Relaxed structures from a DFT study of Nb(CH3)Cl adsorbed on Si-terminated NbSi2(10-12)

They can include metastable forms and reference structures, such as a clean host or a free molecule. Learned potentials proposed many of the starting structures, and made any amorphous part.

A slab (CClH3Nb28Si60), relaxed in rev-vdW-DF2 with the first 45 atoms held:
93
Lattice="14.3393 0 0 -4.658 10.7008 0 0 0 25" pbc="T T F"
Si 10.837 1.617 6
Si 6.56 2.243 6.037
Si -0.275 5.184 6
Si 9.787 5.81 6.037
Si 2.952 8.751 6
Si -1.325 9.377 6.037
Si 13.782 0.504 6.487
Si 2.67 4.071 6.487
Si 5.897 7.638 6.487
Nb 8.364 0.541 6.881
Si 4.105 1.081 6.863
Nb 11.592 4.108 6.881
Si 7.332 4.648 6.863
Nb 0.479 7.674 6.881
Si 10.559 8.215 6.863
Nb 0.284 2.986 7.313
Nb 3.511 6.553 7.313
Nb 6.738 10.12 7.313
Nb 1.702 0.082 7.744
Nb 4.929 3.648 7.744
Nb 8.156 7.215 7.744
Si 9.119 3.031 7.763
Si -1.993 6.598 7.763
Si 1.234 10.165 7.763
Si 12.238 1.901 8.138
Si 1.126 5.468 8.138
Si 4.353 9.035 8.138
Si 6.803 2.023 8.588
Si 2.526 2.649 8.626
Si 10.03 5.59 8.588
Si 5.753 6.216 8.626
Si -1.082 9.157 8.588
Si 8.981 9.783 8.626
Si 9.748 0.911 9.076
Si -1.364 4.478 9.076
Si 1.863 8.045 9.076
Nb 4.331 0.947 9.47
Si 0.071 1.487 9.451
Nb 7.558 4.514 9.47
Si 3.298 5.054 9.451
Nb 10.785 8.081 9.47
Si 6.525 8.621 9.451
Nb 10.589 3.393 9.901
Nb -0.523 6.96 9.901
Nb 2.704 10.526 9.901
Nb 12.004 0.501 10.322
Si 5.09 3.423 10.312
Nb 0.894 4.044 10.311
Si 8.302 6.987 10.314
Nb 4.113 7.627 10.321
Si -2.799 10.563 10.321
Si 8.219 2.306 10.709
Si 11.44 5.857 10.717
Si 0.338 9.438 10.748
Si 2.734 2.42 11.23
Si 12.842 3.069 11.175
Si 1.725 6.634 11.151
Si 9.179 9.575 11.249
Si 4.949 10.195 11.174
Si 5.957 5.996 11.254
Si 5.712 1.337 11.687
Si 8.939 4.89 11.71
Si -2.146 8.466 11.701
Nb 0.32 1.4 12.049
Nb 3.542 4.934 12.01
Si -0.69 5.439 12.034
Nb 6.759 8.512 12.051
Si 10.463 1.902 12.218
Si 2.56 9.055 12.232
Nb 3.353 0.214 12.411
Nb 6.59 3.771 12.401
Nb 9.799 7.349 12.398
Nb 7.96 0.897 12.871
Nb 11.22 4.449 12.895
Si 4.356 7.432 12.944
Si 12.268 0.218 12.957
Si 1.135 3.884 12.984
Nb 0.083 7.981 12.967
Si 4.179 2.653 13.191
Si 7.437 6.2 13.211
Si -3.682 9.783 13.204
Si 1.92 6.202 13.532
Si 12.795 2.566 13.572
Si 8.912 3.296 13.603
Si -2.367 6.837 13.623
Si 4.991 9.83 13.588
Si 1.023 10.501 13.592
Nb -0.384 5.539 14.632
H 0.128 8.597 15.111
C -0.013 7.563 15.536
H 0.88 7.414 16.164
H -0.911 7.665 16.171
Cl -0.088 4.397 16.644

A slab (CClH3Nb28Si60), relaxed in rev-vdW-DF2 with the first 45 atoms held:
93
Lattice="14.3393 0 0 -4.658 10.7008 0 0 0 25" pbc="T T F"
Si 10.837 1.617 6
Si 6.56 2.243 6.037
Si -0.275 5.184 6
Si 9.787 5.81 6.037
Si 2.952 8.751 6
Si -1.325 9.377 6.037
Si 13.782 0.504 6.487
Si 2.67 4.071 6.487
Si 5.897 7.638 6.487
Nb 8.364 0.541 6.881
Si 4.105 1.081 6.863
Nb 11.592 4.108 6.881
Si 7.332 4.648 6.863
Nb 0.479 7.674 6.881
Si 10.559 8.215 6.863
Nb 0.284 2.986 7.313
Nb 3.511 6.553 7.313
Nb 6.738 10.12 7.313
Nb 1.702 0.082 7.744
Nb 4.929 3.648 7.744
Nb 8.156 7.215 7.744
Si 9.119 3.031 7.763
Si -1.993 6.598 7.763
Si 1.234 10.165 7.763
Si 12.238 1.901 8.138
Si 1.126 5.468 8.138
Si 4.353 9.035 8.138
Si 6.803 2.023 8.588
Si 2.526 2.649 8.626
Si 10.03 5.59 8.588
Si 5.753 6.216 8.626
Si -1.082 9.157 8.588
Si 8.981 9.783 8.626
Si 9.748 0.911 9.076
Si -1.364 4.478 9.076
Si 1.863 8.045 9.076
Nb 4.331 0.947 9.47
Si 0.071 1.487 9.451
Nb 7.558 4.514 9.47
Si 3.298 5.054 9.451
Nb 10.785 8.081 9.47
Si 6.525 8.621 9.451
Nb 10.589 3.393 9.901
Nb -0.523 6.96 9.901
Nb 2.704 10.526 9.901
Nb 12.006 0.473 10.321
Si 5.07 3.415 10.32
Nb 0.887 4.062 10.312
Si 8.319 7.013 10.32
Si -2.808 10.549 10.316
Nb 4.134 7.673 10.442
Si 8.201 2.293 10.746
Si 11.446 5.877 10.726
Si 0.303 9.44 10.703
Si 12.838 3.037 11.139
Si 6.03 5.975 11.126
Si 2.725 2.421 11.23
Si 1.741 6.652 11.213
Si 9.202 9.564 11.24
Si 4.969 10.255 11.172
Si 5.747 1.323 11.72
Si 8.967 4.895 11.654
Si -2.198 8.46 11.722
Nb 0.314 1.371 12.038
Si 10.394 1.861 12.023
Nb 6.803 8.521 12.014
Nb 3.517 4.921 12.055
Si 2.426 9.024 12.12
Si -0.656 5.469 12.209
Nb 3.362 0.202 12.394
Nb 6.557 3.798 12.425
Nb 9.804 7.335 12.417
Si 1.138 3.807 12.945
Nb 11.191 4.413 12.872
Nb 0.052 8.018 12.875
Si 12.197 0.347 13.029
Nb 8.058 0.914 12.999
Si 4.183 2.611 13.202
Si 7.398 6.232 13.239
Si 4.918 6.842 13.169
Si -3.719 9.776 13.221
Si 4.55 9.177 13.3
Si 13.048 2.788 13.545
Si 8.782 3.461 13.64
Si 1.625 6.14 13.602
Si -2.218 6.848 13.606
Si 0.983 10.419 13.586
Nb 10.562 1.882 14.563
H 7.621 0.75 15.155
C 8.709 0.927 15.407
H 9.036 0.02 15.938
H 8.633 1.765 16.133
Cl 11.717 1.583 16.599

A slab (CClH3Nb28Si60), relaxed in rev-vdW-DF2 with the first 45 atoms held:
93
Lattice="14.3393 0 0 -4.658 10.7008 0 0 0 25" pbc="T T F"
Si 10.837 1.617 6
Si 6.56 2.243 6.037
Si -0.275 5.184 6
Si 9.787 5.81 6.037
Si 2.952 8.751 6
Si -1.325 9.377 6.037
Si 13.782 0.504 6.487
Si 2.67 4.071 6.487
Si 5.897 7.638 6.487
Nb 8.364 0.541 6.881
Si 4.105 1.081 6.863
Nb 11.592 4.108 6.881
Si 7.332 4.648 6.863
Nb 0.479 7.674 6.881
Si 10.559 8.215 6.863
Nb 0.284 2.986 7.313
Nb 3.511 6.553 7.313
Nb 6.738 10.12 7.313
Nb 1.702 0.082 7.744
Nb 4.929 3.648 7.744
Nb 8.156 7.215 7.744
Si 9.119 3.031 7.763
Si -1.993 6.598 7.763
Si 1.234 10.165 7.763
Si 12.238 1.901 8.138
Si 1.126 5.468 8.138
Si 4.353 9.035 8.138
Si 6.803 2.023 8.588
Si 2.526 2.649 8.626
Si 10.03 5.59 8.588
Si 5.753 6.216 8.626
Si -1.082 9.157 8.588
Si 8.981 9.783 8.626
Si 9.748 0.911 9.076
Si -1.364 4.478 9.076
Si 1.863 8.045 9.076
Nb 4.331 0.947 9.47
Si 0.071 1.487 9.451
Nb 7.558 4.514 9.47
Si 3.298 5.054 9.451
Nb 10.785 8.081 9.47
Si 6.525 8.621 9.451
Nb 10.589 3.393 9.901
Nb -0.523 6.96 9.901
Nb 2.704 10.526 9.901
Nb 12.005 0.499 10.318
Si 5.095 3.43 10.311
Nb 0.895 4.077 10.325
Si 8.31 6.987 10.316
Nb 4.122 7.613 10.315
Si -2.806 10.556 10.317
Si 8.231 2.3 10.725
Si 11.45 5.868 10.713
Si 0.324 9.422 10.735
Si 4.95 10.172 11.147
Si 12.843 3.075 11.178
Si 5.967 5.987 11.235
Si 1.714 6.628 11.176
Si 9.174 9.56 11.248
Si 2.719 2.434 11.261
Si 5.732 1.339 11.662
Si 8.928 4.885 11.713
Si -2.151 8.46 11.706
Nb 3.56 4.951 12.02
Nb 6.744 8.506 12.047
Si 2.518 9.012 12.016
Nb 0.3 1.379 12.054
Si 10.459 1.915 12.221
Si -0.633 5.459 12.255
Nb 3.353 0.212 12.414
Nb 6.583 3.768 12.411
Nb 9.822 7.335 12.393
Si 12.266 0.288 12.946
Nb 7.961 0.861 12.88
Nb 11.18 4.455 12.871
Si 1.163 3.856 12.957
Si 4.32 7.491 12.977
Nb 0.145 8.072 13.002
Si 4.223 2.636 13.197
Si 7.419 6.21 13.198
Si -3.683 9.763 13.207
Si 12.861 2.686 13.594
Si 8.905 3.294 13.616
Si 2.025 6.316 13.574
Si -2.228 6.845 13.564
Si 5.196 10.02 13.568
Si 0.941 10.597 13.639
Nb 2.586 8.812 14.603
H -0.46 8.143 15.122
C 0.583 8.329 15.518
H 0.455 9.238 16.133
H 0.777 7.46 16.165
Cl 3.687 8.559 16.657

A slab (CClH3Nb28Si60), relaxed in rev-vdW-DF2 with the first 45 atoms held:
93
Lattice="14.3393 0 0 -4.658 10.7008 0 0 0 25" pbc="T T F"
Si 10.837 1.617 6
Si 6.56 2.243 6.037
Si -0.275 5.184 6
Si 9.787 5.81 6.037
Si 2.952 8.751 6
Si -1.325 9.377 6.037
Si 13.782 0.504 6.487
Si 2.67 4.071 6.487
Si 5.897 7.638 6.487
Nb 8.364 0.541 6.881
Si 4.105 1.081 6.863
Nb 11.592 4.108 6.881
Si 7.332 4.648 6.863
Nb 0.479 7.674 6.881
Si 10.559 8.215 6.863
Nb 0.284 2.986 7.313
Nb 3.511 6.553 7.313
Nb 6.738 10.12 7.313
Nb 1.702 0.082 7.744
Nb 4.929 3.648 7.744
Nb 8.156 7.215 7.744
Si 9.119 3.031 7.763
Si -1.993 6.598 7.763
Si 1.234 10.165 7.763
Si 12.238 1.901 8.138
Si 1.126 5.468 8.138
Si 4.353 9.035 8.138
Si 6.803 2.023 8.588
Si 2.526 2.649 8.626
Si 10.03 5.59 8.588
Si 5.753 6.216 8.626
Si -1.082 9.157 8.588
Si 8.981 9.783 8.626
Si 9.748 0.911 9.076
Si -1.364 4.478 9.076
Si 1.863 8.045 9.076
Nb 4.331 0.947 9.47
Si 0.071 1.487 9.451
Nb 7.558 4.514 9.47
Si 3.298 5.054 9.451
Nb 10.785 8.081 9.47
Si 6.525 8.621 9.451
Nb 10.589 3.393 9.901
Nb -0.523 6.96 9.901
Nb 2.704 10.526 9.901
Si 5.079 3.421 10.311
Nb 0.893 4.039 10.325
Si 8.292 6.982 10.315
Nb 4.111 7.628 10.317
Si -2.791 10.582 10.319
Nb 12.018 0.535 10.444
Si 8.183 2.307 10.699
Si 0.339 9.445 10.737
Si 11.435 5.862 10.752
Si 1.729 6.627 11.149
Si 9.289 9.56 11.096
Si 2.747 2.431 11.238
Si 12.865 3.125 11.178
Si 5.954 5.989 11.229
Si 4.967 10.218 11.212
Si 5.697 1.341 11.693
Si 8.963 4.899 11.731
Si -2.131 8.464 11.651
Nb 0.355 1.378 12.016
Nb 3.546 4.933 12.013
Si -0.694 5.426 12.043
Si 10.292 1.903 12.109
Nb 6.735 8.479 12.056
Si 2.561 9.053 12.222
Nb 3.349 0.21 12.415
Nb 6.58 3.771 12.394
Nb 9.753 7.388 12.422
Nb 7.932 0.893 12.881
Si 4.331 7.393 12.946
Nb 0.081 7.999 12.94
Si 1.15 3.872 13.041
Nb 11.236 4.444 12.964
Si 12.401 1.913 13.21
Si 4.173 2.642 13.215
Si 7.395 6.174 13.21
Si 8.247 10.283 13.178
Si -3.64 9.79 13.275
Si 1.933 6.221 13.537
Si 8.865 3.288 13.597
Si -2.396 6.964 13.57
Si 4.868 9.727 13.601
Si 1.004 10.493 13.592
Nb -0.466 5.655 14.551
H 0.275 8.593 15.22
Cl 12.123 4.207 15.465
C -0.024 7.576 15.578
H 0.826 7.267 16.219
H -0.929 7.747 16.187

A slab (CClH3Nb28Si60), relaxed in rev-vdW-DF2 with the first 45 atoms held:
93
Lattice="14.3393 0 0 -4.658 10.7008 0 0 0 25" pbc="T T F"
Si 10.837 1.617 6
Si 6.56 2.243 6.037
Si -0.275 5.184 6
Si 9.787 5.81 6.037
Si 2.952 8.751 6
Si -1.325 9.377 6.037
Si 13.782 0.504 6.487
Si 2.67 4.071 6.487
Si 5.897 7.638 6.487
Nb 8.364 0.541 6.881
Si 4.105 1.081 6.863
Nb 11.592 4.108 6.881
Si 7.332 4.648 6.863
Nb 0.479 7.674 6.881
Si 10.559 8.215 6.863
Nb 0.284 2.986 7.313
Nb 3.511 6.553 7.313
Nb 6.738 10.12 7.313
Nb 1.702 0.082 7.744
Nb 4.929 3.648 7.744
Nb 8.156 7.215 7.744
Si 9.119 3.031 7.763
Si -1.993 6.598 7.763
Si 1.234 10.165 7.763
Si 12.238 1.901 8.138
Si 1.126 5.468 8.138
Si 4.353 9.035 8.138
Si 6.803 2.023 8.588
Si 2.526 2.649 8.626
Si 10.03 5.59 8.588
Si 5.753 6.216 8.626
Si -1.082 9.157 8.588
Si 8.981 9.783 8.626
Si 9.748 0.911 9.076
Si -1.364 4.478 9.076
Si 1.863 8.045 9.076
Nb 4.331 0.947 9.47
Si 0.071 1.487 9.451
Nb 7.558 4.514 9.47
Si 3.298 5.054 9.451
Nb 10.785 8.081 9.47
Si 6.525 8.621 9.451
Nb 10.589 3.393 9.901
Nb -0.523 6.96 9.901
Nb 2.704 10.526 9.901
Nb 12.008 0.51 10.329
Si 5.085 3.42 10.318
Nb 0.895 4.046 10.312
Si 8.302 6.989 10.316
Nb 4.115 7.629 10.321
Si -2.792 10.56 10.31
Si 8.221 2.303 10.718
Si 11.43 5.86 10.735
Si 0.347 9.441 10.725
Si 2.746 2.42 11.221
Si 12.828 3.053 11.162
Si 1.726 6.634 11.181
Si 4.954 10.207 11.185
Si 5.951 6.001 11.257
Si 9.178 9.572 11.258
Si 5.698 1.322 11.719
Si 8.959 4.896 11.713
Si -2.149 8.474 11.661
Nb 0.342 1.384 12.015
Nb 3.524 4.943 12.036
Si -0.716 5.442 12.014
Nb 6.763 8.517 12.05
Si 2.564 9.044 12.215
Si 10.471 1.889 12.258
Nb 3.354 0.204 12.407
Nb 6.59 3.771 12.398
Nb 9.804 7.353 12.41
Nb 7.95 0.885 12.873
Nb 0.07 7.987 12.875
Si 12.274 0.288 12.964
Si 1.122 3.88 12.983
Nb 11.243 4.502 13.012
Si 4.361 7.393 12.952
Si 4.166 2.652 13.201
Si 7.433 6.201 13.211
Si -3.655 9.767 13.195
Si 13.137 2.743 13.552
Si 8.879 3.277 13.569
Si 1.81 6.228 13.614
Si -2.296 7.024 13.629
Si 4.948 9.779 13.593
Si 1.02 10.419 13.614
Nb -0.62 5.23 14.589
Cl 11.482 4.662 15.623
H 1.349 4.331 16.464
C 0.277 4.572 16.478
H -0.27 3.794 17.028
H 0.152 5.528 17.041
